Relaxed structures from a DFT study of a Si dangling bond (backed by two O and one Si) near the interface of SiO2 on Si(001) (model 2)

They can include metastable forms and reference structures, such as a clean host or a free molecule. Learned potentials proposed many of the starting structures, and made any amorphous part.

A reaction's end (FH7O84Si167), relaxed in r2SCAN:
259
Lattice="12.1738 0 0 0 12.1738 0 0.0833 -0.0539 29.9199" pbc="T T T"
H 12.126 8.179 0.057
Si 9.071 6.95 0.215
Si 7.02 10.75 0.536
Si 4.102 5.25 0.673
O 7.857 7.946 0.653
Si 0.932 0.404 0.812
O 8.593 5.589 0.95
H 3.524 1.232 1.135
Si 10.053 3.01 1.089
O 3.863 6.802 1.059
Si 11.167 7.755 1.093
O 2.044 11.422 1.143
Si 4.909 1.763 1.232
Si 0.018 4.095 1.217
Si 10.907 11.641 1.256
Si 7.316 8.845 1.934
O 2.986 9.101 1.888
Si 6.147 0.053 2.215
Si 8.731 4.59 2.24
Si 1.132 2.333 2.292
Si 4.733 3.763 2.377
Si 3.541 7.651 2.416
Si 9.92 1.15 2.479
Si 12.055 6.066 2.463
Si 10.995 9.655 2.466
Si 2.513 10.566 2.456
Si 6.737 4.272 3.54
Si 5.59 8 3.504
Si 7.93 0.661 3.636
Si 9.032 9.188 3.618
Si 4.353 11.497 3.616
Si 2.953 3.005 3.681
Si 1.796 6.675 3.704
Si 10.275 5.457 3.824
Si 0.637 10.223 3.829
Si 11.647 1.811 3.871
Si 6.131 6.128 4.898
Si 3.677 1.164 4.976
Si 7.309 2.477 4.992
Si 9.64 7.351 5.043
Si 4.941 9.713 5.016
Si 8.493 10.993 5.016
Si 2.392 4.838 5.052
Si 0.049 12.107 5.128
Si 10.975 3.654 5.157
Si 1.223 8.43 5.168
Si 4.292 5.48 6.308
Si 1.895 0.563 6.417
Si 5.488 1.83 6.35
Si 9.114 3.034 6.424
Si 7.858 6.705 6.404
Si 11.502 7.888 6.432
Si 3.105 9.093 6.403
Si 6.706 10.36 6.404
Si 10.336 11.54 6.402
Si 0.619 4.271 6.487
Si 6.098 0.013 7.738
Si 4.886 3.661 7.715
Si 3.683 7.272 7.746
Si 9.741 1.194 7.761
Si 1.254 2.399 7.77
Si 8.505 4.874 7.763
Si 12.145 6.09 7.817
Si 7.283 8.533 7.768
Si 10.94 9.729 7.781
Si 2.486 10.92 7.773
Si 7.924 0.586 9.11
Si 11.587 1.779 9.116
Si 3.071 3.04 9.114
Si 6.694 4.25 9.122
Si 1.836 6.715 9.121
Si 5.469 7.918 9.132
Si 9.112 9.122 9.126
Si 0.624 10.334 9.113
Si 4.295 11.574 9.12
Si 10.322 5.463 9.154
Si 3.672 1.208 10.491
Si 7.294 2.392 10.466
Si 10.949 3.601 10.461
Si 2.446 4.875 10.456
Si 6.108 6.1 10.473
Si 9.731 7.319 10.492
Si 1.23 8.537 10.505
Si 4.875 9.759 10.489
Si 8.531 10.95 10.49
Si 12.2 12.136 10.509
Si 9.124 2.964 11.813
Si 0.605 4.251 11.787
Si 4.283 5.482 11.809
Si 6.7 10.372 11.84
Si 1.864 0.572 11.872
Si 5.489 1.796 11.866
Si 7.917 6.73 11.854
Si 11.55 7.942 11.854
Si 3.049 9.189 11.864
Si 10.369 11.508 11.87
Si 1.252 2.445 13.141
Si 8.509 4.825 13.096
Si 12.128 6.071 13.128
Si 3.701 7.335 13.129
Si 9.721 1.142 13.21
Si 4.909 3.662 13.175
Si 7.358 8.605 13.216
Si 10.987 9.728 13.322
Si 2.436 10.951 13.344
Si 6.038 12.13 13.261
Si 1.817 6.734 14.362
Si 11.604 1.801 14.458
Si 3.087 3.043 14.499
Si 6.747 4.267 14.531
Si 10.279 5.429 14.47
Si 5.525 7.962 14.504
Si 7.876 0.524 14.59
Si 9.142 9.169 14.701
Si 4.27 11.508 14.747
Si 0.607 10.359 14.763
Si 2.547 4.985 15.691
Si 10.98 3.606 15.79
Si 6.363 6.208 15.809
Si 7.401 2.44 15.855
Si 9.414 7.12 15.872
Si 1.184 8.353 15.94
Si 12.156 0.153 16.029
Si 3.666 1.288 15.96
Si 4.86 9.572 16.106
Si 8.496 10.995 16.146
O 7.876 6.663 16.437
Si 0.619 4.497 16.965
Si 4.231 6.041 17.021
Si 11.521 7.309 17.097
Si 5.563 1.983 17.199
Si 9.35 2.609 17.188
Si 10.101 0.277 17.255
Si 3.214 8.227 17.286
Si 1.8 0.93 17.355
Si 6.752 9.975 17.521
O 12.134 5.875 17.605
O 5.317 3.333 18.073
H 2.167 11.969 18.239
O 5.997 0.84 18.264
Si 1.476 3.024 18.533
O 11.417 8.175 18.466
O 9.116 3.388 18.639
Si 4.29 4.42 18.696
O 2.984 8.53 18.887
Si 5.999 11.597 19.028
O 2.907 3.637 19.056
O 8.91 7.762 19.25
Si 7.383 8.381 19.248
O 9.857 10.144 19.192
Si 10.454 11.637 19.41
Si 10.274 8.624 19.491
O 6.279 7.226 19.567
O 4.508 11.329 19.613
O 0.493 2.942 19.821
O 12.024 11.643 19.861
O 4.947 4.971 20.066
Si 8.887 3.214 20.238
O 7.019 11.696 20.293
H 7.424 9.278 20.435
O 7.873 1.983 20.483
Si 2.913 8.319 20.496
O 9.611 0.058 20.663
Si 5.39 6.402 20.674
O 2.297 0.017 20.772
O 10.302 2.877 20.939
O 1.416 7.879 20.923
O 10.945 8.594 20.947
Si 8.088 0.479 21.033
O 8.233 4.501 20.98
O 4.033 7.241 20.974
Si 3.622 11.258 20.964
Si 11.882 2.735 21.209
O 3.182 9.732 21.213
Si 0.728 12.076 21.167
H 6.594 9.357 21.647
Si 12.177 7.866 21.709
O 0.133 1.279 21.761
O 11.708 6.325 21.803
O 6.309 6.005 21.956
F 5.901 9.173 22.248
O 4.509 11.761 22.205
O 0.099 3.808 22.335
Si 7.332 4.788 22.314
O 0.644 10.949 22.295
H 7.907 0.379 22.483
O 6.577 3.413 22.755
Si 12.005 5.259 22.967
O 0.085 8.598 23.162
O 8.251 5.216 23.584
Si 12.21 10.173 23.557
O 1.157 5.767 23.716
Si 4.578 0.003 23.758
O 4.955 1.569 23.765
O 10.702 10.725 23.787
O 10.817 5.3 24.044
Si 6.107 2.632 24.099
O 3.124 11.898 24.415
Si 9.421 4.78 24.622
O 5.691 11.38 24.602
O 9.547 3.165 24.726
O 7.33 1.837 24.824
O 8.192 10.645 24.755
O 0.958 10.448 24.867
O 3.245 5.215 25.02
O 5.626 6.341 24.98
O 6.331 8.868 25.005
Si 9.715 11.085 25.019
O 5.493 3.732 25.1
O 9.668 0.528 25.226
Si 1.66 5.396 25.192
Si 6.714 10.393 25.343
Si 8.833 1.904 25.437
Si 4.751 5.089 25.512
Si 2.377 10.951 25.483
O 0.983 3.971 25.614
Si 6.047 7.588 25.917
O 3.312 9.69 25.878
O 9.187 5.444 26.083
O 1.283 6.619 26.192
O 10.285 10.167 26.221
O 2.918 2.437 26.558
O 0.452 1.548 26.814
Si 1.385 2.899 26.769
O 7.37 7.232 26.775
O 2.135 11.73 26.876
O 8.764 2.222 27.018
O 4.84 7.885 26.952
O 6.666 10.576 26.974
O 4.729 5.151 27.129
H 3.632 2.637 27.174
Si 8.277 6.005 27.297
Si 3.722 8.988 27.288
O 12.004 8.493 27.489
Si 1.083 7.427 27.584
Si 11.113 9.865 27.565
Si 0.894 0.218 27.664
O 7.308 4.79 27.784
O 11.988 11.204 27.843
O 2.409 8.301 27.935
O 5.419 2.911 28.092
O 1.151 3.679 28.15
Si 5.769 4.501 28.166
O 5.471 0.295 28.281
O 4.412 10.049 28.313
Si 5.821 10.872 28.352
O 9.285 0.149 28.496
Si 8.868 1.715 28.533
O 9.168 6.566 28.534
O 0.911 6.27 28.725
O 9.994 9.778 28.761
Si 5.852 1.67 29.053
O 1.269 0.728 29.16
O 7.448 1.804 29.295
Si 1.307 4.783 29.297
O 9.864 2.65 29.399
O 5.49 5.122 29.623
Si 9.387 11.089 29.582
O 2.876 4.724 29.759

A reaction's end (FH7O84Si167), relaxed in r2SCAN:
259
Lattice="12.1738 0 0 0 12.1738 0 0.0833 -0.0539 29.9199" pbc="T T T"
H 12.121 8.184 0.05
Si 9.066 6.954 0.2
Si 7.022 10.751 0.531
Si 4.104 5.25 0.658
O 7.849 7.938 0.652
Si 0.929 0.41 0.809
O 8.6 5.581 0.921
O 3.857 6.801 1.049
H 3.521 1.234 1.111
Si 10.057 3.011 1.081
Si 11.161 7.758 1.084
O 2.039 11.424 1.135
Si 4.906 1.762 1.212
Si 0.02 4.099 1.21
Si 10.904 11.645 1.25
Si 7.311 8.844 1.93
O 2.98 9.101 1.878
Si 6.142 0.055 2.204
Si 8.729 4.593 2.222
Si 1.128 2.336 2.289
Si 4.731 3.761 2.362
Si 3.535 7.651 2.406
Si 2.507 10.565 2.447
Si 9.915 1.152 2.473
Si 12.05 6.069 2.455
Si 10.988 9.657 2.458
Si 6.734 4.274 3.526
Si 5.583 8 3.497
Si 7.924 0.662 3.627
Si 9.026 9.188 3.612
Si 4.348 11.497 3.607
Si 2.952 3.006 3.672
Si 1.791 6.676 3.697
Si 10.268 5.459 3.813
Si 0.631 10.223 3.821
Si 11.642 1.813 3.866
Si 6.124 6.126 4.888
Si 3.672 1.164 4.968
Si 7.303 2.478 4.982
Si 2.386 4.838 5.044
Si 9.633 7.35 5.037
Si 4.933 9.713 5.008
Si 8.486 10.993 5.009
Si 0.043 12.107 5.122
Si 10.966 3.655 5.151
Si 1.216 8.43 5.161
Si 5.482 1.829 6.343
Si 4.286 5.479 6.301
Si 1.889 0.562 6.411
Si 9.106 3.033 6.419
Si 7.85 6.702 6.397
Si 11.495 7.886 6.426
Si 3.098 9.093 6.396
Si 6.699 10.359 6.397
Si 10.329 11.539 6.396
Si 0.612 4.269 6.479
Si 6.09 0.01 7.732
Si 4.876 3.658 7.71
Si 3.674 7.27 7.739
Si 9.733 1.192 7.756
Si 1.245 2.397 7.765
Si 8.494 4.872 7.758
Si 12.136 6.087 7.811
Si 7.274 8.53 7.761
Si 10.932 9.727 7.774
Si 2.478 10.919 7.768
Si 7.915 0.581 9.106
Si 11.579 1.775 9.113
Si 3.063 3.036 9.111
Si 6.683 4.247 9.12
Si 10.313 5.458 9.149
Si 1.827 6.712 9.115
Si 5.459 7.915 9.126
Si 9.103 9.118 9.118
Si 0.616 10.33 9.108
Si 4.288 11.57 9.115
Si 3.663 1.201 10.488
Si 7.283 2.387 10.461
Si 10.937 3.595 10.458
Si 2.436 4.872 10.452
Si 6.094 6.097 10.47
Si 9.721 7.315 10.484
Si 1.22 8.533 10.501
Si 4.865 9.755 10.487
Si 8.521 10.943 10.486
Si 12.19 12.13 10.506
Si 9.111 2.955 11.81
Si 0.594 4.246 11.782
Si 4.269 5.48 11.811
Si 7.906 6.728 11.846
Si 11.539 7.935 11.848
Si 6.691 10.365 11.839
Si 1.855 0.561 11.871
Si 5.48 1.789 11.864
Si 3.039 9.183 11.861
Si 10.358 11.5 11.867
Si 1.241 2.437 13.132
Si 8.495 4.822 13.085
Si 12.117 6.066 13.124
Si 3.682 7.332 13.137
Si 9.705 1.129 13.21
Si 4.897 3.655 13.171
Si 7.346 8.596 13.216
Si 10.974 9.717 13.318
Si 2.427 10.94 13.347
Si 6.03 12.123 13.262
Si 11.594 1.79 14.446
Si 1.796 6.732 14.373
Si 3.072 3.036 14.492
Si 6.737 4.264 14.521
Si 10.264 5.422 14.459
Si 5.513 7.954 14.508
Si 7.864 0.511 14.602
Si 9.131 9.159 14.702
Si 4.265 11.496 14.75
Si 0.593 10.342 14.761
Si 2.533 4.976 15.688
Si 7.395 2.444 15.848
Si 10.965 3.596 15.771
Si 6.345 6.195 15.812
Si 9.396 7.105 15.866
Si 12.141 0.138 16.014
Si 3.656 1.281 15.952
Si 1.152 8.342 15.965
Si 4.856 9.559 16.118
Si 8.485 10.974 16.163
O 7.859 6.653 16.437
Si 0.6 4.481 16.949
Si 4.215 6.02 17.029
Si 11.479 7.285 17.123
Si 5.556 1.983 17.183
Si 9.348 2.604 17.183
Si 10.095 0.272 17.252
Si 1.787 0.902 17.337
Si 3.202 8.215 17.285
O 12.115 5.852 17.603
Si 6.74 9.95 17.558
O 5.306 3.313 18.088
O 6.021 0.82 18.208
H 2.156 11.946 18.227
Si 1.446 2.987 18.503
O 11.323 8.1 18.514
O 9.146 3.389 18.637
Si 4.256 4.384 18.699
O 2.99 8.535 18.886
O 2.876 3.591 19.029
Si 6.014 11.607 19.026
O 9.875 10.166 19.194
Si 7.274 8.324 19.297
O 6.264 7.054 19.446
O 8.83 7.833 19.414
Si 10.472 11.656 19.413
Si 10.234 8.646 19.552
O 4.516 11.386 19.612
O 0.462 2.901 19.788
O 12.045 11.668 19.863
O 4.854 4.917 20.105
Si 8.906 3.23 20.237
O 7.047 11.745 20.262
O 7.888 2.007 20.488
Si 2.942 8.334 20.495
Si 5.379 6.348 20.637
O 9.636 0.09 20.663
F 6.993 9.13 20.651
O 2.316 0.032 20.794
O 1.447 7.906 20.944
Si 8.107 0.5 21.029
O 10.309 2.901 20.966
O 8.247 4.522 20.964
O 4.085 7.274 20.967
O 10.974 8.652 20.976
Si 3.647 11.279 20.967
Si 11.891 2.74 21.204
O 3.24 9.742 21.21
Si 0.743 12.093 21.176
Si 12.199 7.898 21.72
O 0.148 1.294 21.779
O 11.721 6.359 21.792
O 6.308 5.998 21.924
O 4.544 11.74 22.219
O 0.143 3.839 22.292
Si 7.34 4.792 22.296
O 0.661 10.957 22.295
H 7.923 0.393 22.478
O 6.585 3.415 22.731
Si 12.018 5.276 22.941
O 0.111 8.614 23.183
O 8.244 5.213 23.577
Si 12.221 10.193 23.562
O 1.158 5.787 23.709
Si 4.589 0.02 23.763
O 4.96 1.585 23.753
H 8.905 8.072 23.78
O 10.714 10.749 23.783
H 9.621 7.934 23.918
O 10.819 5.292 24.006
Si 6.118 2.646 24.082
O 3.131 11.922 24.415
Si 9.428 4.787 24.605
O 5.697 11.403 24.617
O 9.556 3.174 24.723
O 7.336 1.851 24.813
O 8.199 10.666 24.76
O 5.615 6.362 24.95
O 6.33 8.887 24.945
O 0.963 10.48 24.874
O 3.246 5.218 25.005
Si 9.725 11.099 25.015
O 5.506 3.752 25.078
O 9.676 0.541 25.226
Si 1.661 5.403 25.18
Si 6.723 10.403 25.338
Si 8.838 1.915 25.432
Si 4.753 5.104 25.492
Si 2.385 10.977 25.485
O 0.984 3.976 25.596
Si 6.054 7.61 25.877
O 3.319 9.711 25.869
O 9.205 5.459 26.065
O 1.286 6.62 26.188
O 10.298 10.176 26.213
O 2.919 2.453 26.555
O 7.384 7.253 26.721
O 0.455 1.556 26.806
Si 1.383 2.91 26.758
O 4.86 7.915 26.925
O 2.148 11.749 26.883
O 8.761 2.231 27.013
O 6.668 10.547 26.97
O 4.735 5.166 27.109
H 3.63 2.659 27.171
Si 8.283 6.028 27.267
Si 3.732 9.003 27.276
O 12.017 8.503 27.483
Si 1.093 7.434 27.577
Si 11.123 9.874 27.558
Si 0.899 0.231 27.662
O 7.31 4.818 27.757
O 11.997 11.212 27.839
O 2.425 8.302 27.919
O 5.434 2.923 28.073
O 1.139 3.695 28.134
Si 5.775 4.515 28.146
O 5.5 0.3 28.257
O 4.414 10.061 28.31
Si 5.829 10.873 28.347
O 9.278 0.152 28.485
Si 8.872 1.721 28.526
O 9.159 6.593 28.513
O 0.92 6.283 28.724
O 10.001 9.785 28.751
Si 5.861 1.679 29.035
O 1.266 0.744 29.159
O 7.455 1.821 29.294
Si 1.309 4.79 29.288
O 9.876 2.648 29.39
O 5.492 5.13 29.605
Si 9.388 11.093 29.573
O 2.881 4.72 29.74

A reaction's end (FH7O84Si167), relaxed in r2SCAN:
259
Lattice="12.1738 0 0 0 12.1738 0 0.0833 -0.0539 29.9199" pbc="T T T"
H 12.122 8.183 0.052
Si 9.065 6.952 0.197
Si 7.031 10.751 0.537
Si 4.105 5.248 0.659
O 7.848 7.935 0.654
Si 0.934 0.411 0.812
O 8.603 5.576 0.915
O 3.858 6.799 1.049
H 3.518 1.233 1.116
Si 10.058 3.011 1.081
Si 11.161 7.757 1.083
O 2.043 11.423 1.135
Si 4.903 1.761 1.214
Si 0.021 4.097 1.212
Si 10.91 11.647 1.256
Si 7.314 8.842 1.934
O 2.983 9.101 1.877
Si 6.143 0.056 2.206
Si 8.732 4.593 2.221
Si 1.131 2.337 2.293
Si 4.734 3.761 2.363
Si 3.537 7.65 2.406
Si 2.51 10.565 2.448
Si 9.918 1.154 2.475
Si 12.051 6.069 2.455
Si 10.991 9.656 2.459
Si 6.737 4.274 3.526
Si 5.584 8 3.498
Si 7.926 0.663 3.629
Si 9.029 9.189 3.614
Si 4.35 11.497 3.609
Si 2.955 3.007 3.674
Si 1.793 6.677 3.697
Si 10.27 5.46 3.813
Si 0.634 10.223 3.822
Si 11.644 1.814 3.869
Si 6.127 6.126 4.889
Si 3.675 1.165 4.97
Si 7.306 2.479 4.984
Si 2.389 4.84 5.045
Si 9.636 7.35 5.038
Si 4.936 9.714 5.009
Si 8.488 10.994 5.011
Si 0.046 12.107 5.123
Si 10.969 3.657 5.152
Si 1.219 8.43 5.162
Si 5.485 1.83 6.344
Si 4.289 5.48 6.303
Si 1.892 0.563 6.412
Si 9.109 3.034 6.42
Si 7.853 6.703 6.398
Si 11.498 7.887 6.427
Si 3.101 9.093 6.398
Si 6.702 10.359 6.399
Si 10.332 11.54 6.397
Si 0.614 4.271 6.48
Si 6.094 0.012 7.733
Si 4.88 3.659 7.711
Si 3.678 7.271 7.741
Si 9.736 1.193 7.756
Si 1.248 2.399 7.766
Si 8.498 4.873 7.759
Si 12.14 6.089 7.813
Si 7.277 8.53 7.763
Si 10.935 9.728 7.775
Si 2.481 10.92 7.769
Si 7.919 0.583 9.107
Si 11.583 1.777 9.113
Si 3.066 3.037 9.111
Si 6.686 4.249 9.121
Si 10.317 5.46 9.15
Si 1.831 6.714 9.117
Si 5.463 7.917 9.128
Si 9.107 9.119 9.12
Si 0.619 10.332 9.109
Si 4.291 11.571 9.116
Si 3.667 1.203 10.488
Si 7.288 2.389 10.462
Si 10.943 3.598 10.46
Si 2.44 4.873 10.453
Si 6.098 6.099 10.472
Si 9.724 7.316 10.486
Si 1.224 8.535 10.502
Si 4.87 9.757 10.487
Si 8.525 10.944 10.486
Si 12.194 12.133 10.506
Si 9.116 2.959 11.81
Si 0.6 4.248 11.784
Si 4.272 5.482 11.813
Si 7.909 6.729 11.849
Si 11.543 7.938 11.849
Si 6.696 10.366 11.84
Si 1.858 0.564 11.871
Si 5.484 1.79 11.863
Si 3.043 9.186 11.862
Si 10.362 11.502 11.867
Si 1.248 2.439 13.135
Si 8.499 4.824 13.089
Si 12.122 6.069 13.126
Si 3.686 7.335 13.137
Si 9.71 1.133 13.207
Si 4.903 3.656 13.171
Si 7.351 8.599 13.218
Si 10.978 9.719 13.319
Si 2.43 10.943 13.346
Si 6.035 12.125 13.261
Si 11.598 1.792 14.446
Si 1.8 6.737 14.375
Si 3.081 3.035 14.495
Si 6.74 4.265 14.525
Si 10.27 5.426 14.461
Si 5.516 7.957 14.508
Si 7.87 0.516 14.597
Si 9.136 9.163 14.704
Si 4.268 11.498 14.747
Si 0.597 10.344 14.763
Si 2.542 4.979 15.684
Si 10.969 3.598 15.771
Si 6.351 6.199 15.813
Si 7.399 2.443 15.85
Si 9.401 7.109 15.87
Si 12.148 0.141 16.014
Si 3.667 1.28 15.956
Si 1.156 8.345 15.97
Si 4.859 9.566 16.115
Si 8.489 10.983 16.159
O 7.866 6.65 16.433
Si 0.61 4.479 16.941
Si 4.22 6.028 17.027
Si 11.485 7.283 17.13
Si 5.564 1.984 17.195
Si 9.351 2.604 17.184
Si 10.102 0.276 17.251
Si 1.796 0.903 17.337
Si 3.208 8.219 17.288
Si 6.749 9.949 17.544
O 12.124 5.847 17.596
O 5.307 3.325 18.082
O 6.027 0.843 18.247
H 2.162 11.946 18.228
Si 1.454 2.99 18.499
O 11.333 8.075 18.533
O 9.137 3.377 18.642
Si 4.259 4.395 18.697
O 2.995 8.526 18.893
O 2.88 3.599 19.034
Si 6.022 11.601 19.015
O 9.9 10.164 19.166
O 8.836 7.844 19.431
Si 7.281 8.384 19.355
Si 10.488 11.653 19.408
O 6.255 7.113 19.492
Si 10.243 8.645 19.557
O 4.527 11.37 19.613
O 0.456 2.903 19.774
O 12.058 11.672 19.867
O 4.865 4.932 20.096
Si 8.899 3.212 20.241
O 7.06 11.693 20.263
O 7.89 1.978 20.49
Si 2.934 8.328 20.502
H 7.051 9.198 20.571
O 9.644 0.064 20.667
Si 5.376 6.361 20.651
O 2.329 0.034 20.8
O 1.439 7.906 20.947
Si 8.114 0.47 21.025
O 10.305 2.887 20.965
O 8.234 4.501 20.968
O 4.071 7.269 20.993
O 10.984 8.685 20.98
Si 3.653 11.273 20.965
Si 11.892 2.746 21.194
O 3.237 9.739 21.212
Si 0.753 12.101 21.18
Si 12.191 7.909 21.727
O 0.162 1.306 21.776
O 11.704 6.373 21.792
O 6.304 5.998 21.935
O 4.56 11.72 22.219
O 0.144 3.854 22.27
Si 7.327 4.781 22.297
O 0.668 10.975 22.31
H 7.924 0.359 22.473
O 6.549 3.409 22.714
Si 12.003 5.283 22.932
O 0.129 8.623 23.188
O 8.221 5.166 23.593
F 8.989 8.06 23.578
Si 12.233 10.196 23.569
O 4.944 1.581 23.746
O 1.138 5.793 23.712
Si 4.601 0.012 23.758
O 10.726 10.756 23.798
H 8.55 8.827 23.872
O 10.806 5.269 23.994
Si 6.094 2.65 24.071
O 3.156 11.898 24.424
Si 9.421 4.772 24.607
O 5.745 11.419 24.6
O 9.559 3.155 24.74
O 8.223 10.538 24.73
O 7.314 1.864 24.808
O 6.296 8.885 24.943
O 0.971 10.481 24.885
O 3.228 5.221 25.002
O 5.599 6.355 24.95
Si 9.729 11.079 25.026
O 5.479 3.749 25.071
O 9.6 0.508 25.238
Si 1.643 5.406 25.18
Si 6.722 10.391 25.34
Si 8.808 1.913 25.439
Si 4.733 5.099 25.491
Si 2.395 10.967 25.496
O 0.97 3.978 25.6
Si 6.048 7.597 25.876
O 3.327 9.701 25.882
O 9.21 5.444 26.069
O 1.282 6.622 26.194
O 10.297 10.173 26.231
O 2.915 2.456 26.546
O 7.394 7.256 26.698
O 0.458 1.551 26.806
Si 1.379 2.91 26.756
O 4.869 7.903 26.94
O 2.159 11.748 26.889
O 8.734 2.222 27.021
O 6.688 10.555 26.965
O 4.719 5.157 27.109
H 3.627 2.658 27.163
Si 8.284 6.029 27.258
Si 3.741 8.993 27.288
O 12.025 8.504 27.496
Si 1.097 7.43 27.586
Si 11.131 9.872 27.573
Si 0.907 0.23 27.666
O 7.299 4.828 27.747
O 12.005 11.211 27.843
O 2.433 8.295 27.93
O 5.44 2.92 28.072
O 1.142 3.69 28.137
Si 5.768 4.515 28.142
O 5.512 0.298 28.255
O 4.433 10.056 28.31
Si 5.845 10.873 28.35
O 9.279 0.15 28.492
Si 8.866 1.718 28.535
O 9.152 6.597 28.509
O 0.923 6.278 28.73
O 10.008 9.785 28.764
Si 5.862 1.678 29.039
O 1.272 0.746 29.162
O 7.454 1.817 29.311
Si 1.31 4.784 29.292
O 9.875 2.648 29.389
O 5.489 5.129 29.602
Si 9.395 11.095 29.583
O 2.882 4.715 29.744
